Relaxed point defects in SnNaS2Sr4Se2 (P2/c)

Each is one defect in a periodic cell, named by the atoms that it adds and removes. Nearby atoms may have rearranged, and its site needn't be the most stable one. Unless it was free, the lattice is the bulk crystal's, which may come from another functional.

One Se vacancy (Na8S16Se15Sn8Sr32), relaxed in r2SCAN:
79
Lattice="2.4932 0 -12.0744 4.9864 -12.3948 -24.1488 -18.2534 0 12.1674" pbc="T T T"
Sn 5.625 -11.82 -32.375
S 1.321 -12.326 -29.596
Na 4.098 -11.857 -29.355
Se 0.853 -9.407 -26.428
Sr 3.97 -9.326 -25.965
S -5.844 -12.326 -24.66
Sr -2.887 -12.392 -24.105
Sr 0.134 -9.431 -23.378
Sr 3.242 -6.186 -22.819
Sn 3.524 -9.759 -22.35
Sn -10.19 -11.821 -21.886
Sr -6.564 -12.278 -21.674
Se -3.534 -12.374 -21.091
Sr -3.517 -9.244 -21.083
Sr -0.494 -12.262 -20.518
S -0.582 -9.245 -20.444
Sr -0.416 -6.177 -20.431
S 2.522 -6.01 -19.799
Na 2.068 -8.789 -19.563
Sr -7.172 -9.447 -18.787
Se -4.163 -9.296 -18.063
Sr -4.137 -6.199 -18.061
Sr -1.08 -9.305 -17.459
Se -1.06 -6.116 -17.417
S 1.834 -9.133 -16.796
Sr 2 -6.194 -16.777
Sr -11.006 -9.327 -16.193
Se -7.886 -9.408 -15.743
Sr -4.761 -9.335 -15.046
Se -4.766 -6.256 -15.044
Sr -1.666 -6.223 -14.395
S -1.822 -3.148 -14.41
S 1.275 -6.379 -13.757
Na 0.836 -3.599 -13.552
S -11.358 -9.145 -13.289
Na -11.123 -11.895 -12.791
Se -8.468 -6.102 -12.658
Sr -8.447 -9.31 -12.639
Se -5.373 -9.291 -12.03
Sr -5.387 -6.195 -12.026
Se -2.31 -6.267 -11.379
Sr -2.324 -3.083 -11.432
Na 0.358 -0.532 -11.246
S 0.583 -3.255 -10.77
Na -11.617 -8.804 -10.529
S -12.027 -6.007 -10.281
Sr -9.101 -6.233 -9.653
S -8.961 -9.263 -9.65
Se -6.017 -6.142 -9.007
Sr -5.933 -3.073 -8.984
Se -2.88 -2.987 -8.324
Sr 0.231 -3.065 -7.856
Sn -13.08 -9.782 -7.732
Sr -12.77 -6.189 -7.272
S -12.583 -3.259 -7.272
Se -9.711 -6.27 -6.642
Sr -9.696 -3.091 -6.558
Se -6.619 -3.101 -5.994
Sr -3.592 -2.948 -5.266
Na -12.864 -3.603 -4.486
S -13.288 -6.381 -4.252
Sn -0.207 -2.588 -4.3
Sr -10.354 -6.226 -3.616
S -10.204 -3.149 -3.604
Sr -10.278 -0.123 -3.54
Sr -7.256 -3.163 -2.964
Se -7.256 -0.045 -2.977
Sr -4.231 -0.126 -2.412
Sn -0.589 -0.582 -2.188
Sn -14.314 -2.633 -1.693
Sr -14.014 -6.202 -1.23
Sr -10.939 -2.935 -0.688
Se -7.921 -3.097 0.065
S -4.899 -0.057 0.593
Sr -14.767 -3.053 1.886
Na -14.879 -0.544 5.281
S -12.107 -0.077 5.515
Sr -9.129 -0.001 6.079
Sn -16.4 -0.579 8.322
